Relaxed crystal structures

Pt3Sn2Bi (Cmcm), relaxed in r2SCAN:
{"group": "Cmcm", "cell": {"a": 12.696, "b": 7.262, "c": 5.511}, "sites": [["Pt", "4a", 0, 0, 0], ["Pt", "8e", 0.322, 0, 0], ["Sn", "8g", 0.1643, 0.1682, 0.25], ["Bi", "4c", 0, 0.6623, 0.25]]}

Y3BiN2 (P63/mmc), relaxed in r2SCAN:
{"group": "P6_3/mmc", "cell": {"a": 3.56, "c": 20.729}, "sites": [["Y", "2a", 0, 0, 0], ["Y", "4f", "1/3", "2/3", 0.1283], ["N", "4f", "2/3", "1/3", 0.0702], ["Bi", "2b", 0, 0, 0.25]]}

Sc3BiSb2 (P-3m1), relaxed in r2SCAN:
{"group": "P-3m1", "cell": {"a": 4.188, "c": 10.274}, "sites": [["Bi", "1a", 0, 0, 0], ["Sc", "2d", "1/3", "2/3", 0.1725], ["Sb", "2d", "2/3", "1/3", 0.3355], ["Sc", "1b", 0, 0, 0.5]]}

Lu3BiSb2 (P-3m1), relaxed in r2SCAN:
{"group": "P-3m1", "cell": {"a": 4.323, "c": 10.605}, "sites": [["Bi", "1a", 0, 0, 0], ["Lu", "2d", "1/3", "2/3", 0.1716], ["Sb", "2d", "2/3", "1/3", 0.3352], ["Lu", "1b", 0, 0, 0.5]]}

Sc3BiAs2 (P-3m1), relaxed in r2SCAN:
{"group": "P-3m1", "cell": {"a": 3.952, "c": 9.986}, "sites": [["Bi", "1a", 0, 0, 0], ["Sc", "2d", "1/3", "2/3", 0.1938], ["As", "2d", "2/3", "1/3", 0.343], ["Sc", "1b", 0, 0, 0.5]]}

Sc3BiSb2 (Immm), relaxed in r2SCAN:
{"group": "Immm", "cell": {"a": 4.187, "b": 12.575, "c": 5.926}, "sites": [["Bi", "2a", 0, 0, 0], ["Sb", "4g", 0, 0.3345, 0], ["Sc", "2c", 0.5, 0.5, 0], ["Sc", "4h", 0, 0.3292, 0.5]]}

BiZr3Te2 (P-62m), relaxed in r2SCAN:
{"group": "P-62m", "cell": {"a": 6.654, "c": 3.903}, "sites": [["Bi", "1a", 0, 0, 0], ["Te", "2c", "1/3", "2/3", 0], ["Zr", "3g", 0.3373, 0, 0.5]]}

Y3BiSb2 (Immm), relaxed in r2SCAN:
{"group": "Immm", "cell": {"a": 4.416, "b": 13.255, "c": 6.248}, "sites": [["Bi", "2a", 0, 0, 0], ["Sb", "4g", 0, 0.3342, 0], ["Y", "2c", 0.5, 0.5, 0], ["Y", "4h", 0, 0.3301, 0.5]]}

Sc3BiSb2 (P63/mmc), relaxed in r2SCAN:
{"group": "P6_3/mmc", "cell": {"a": 4.19, "c": 20.626}, "sites": [["Sc", "2a", 0, 0, 0], ["Sc", "4f", "1/3", "2/3", 0.1621], ["Sb", "4f", "2/3", "1/3", 0.0819], ["Bi", "2b", 0, 0, 0.25]]}

Sc3BiSb2 (Cmcm), relaxed in r2SCAN:
{"group": "Cmcm", "cell": {"a": 12.557, "b": 7.251, "c": 6.991}, "sites": [["Sc", "4a", 0, 0, 0], ["Sc", "8e", 0.3286, 0, 0], ["Bi", "4c", 0, 0.3363, 0.25], ["Sb", "8g", 0.1653, 0.8319, 0.25]]}
